Relaxed crystal structures

TlFeO2 (I-42d), relaxed in r2SCAN+U:
{"group": "I-42d", "cell": {"a": 5.67, "c": 8.246}, "sites": [["Fe", "4a", 0, 0, 0], ["Tl", "4b", 0, 0, 0.5], ["O", "8d", 0.1149, 0.25, 0.125]]}
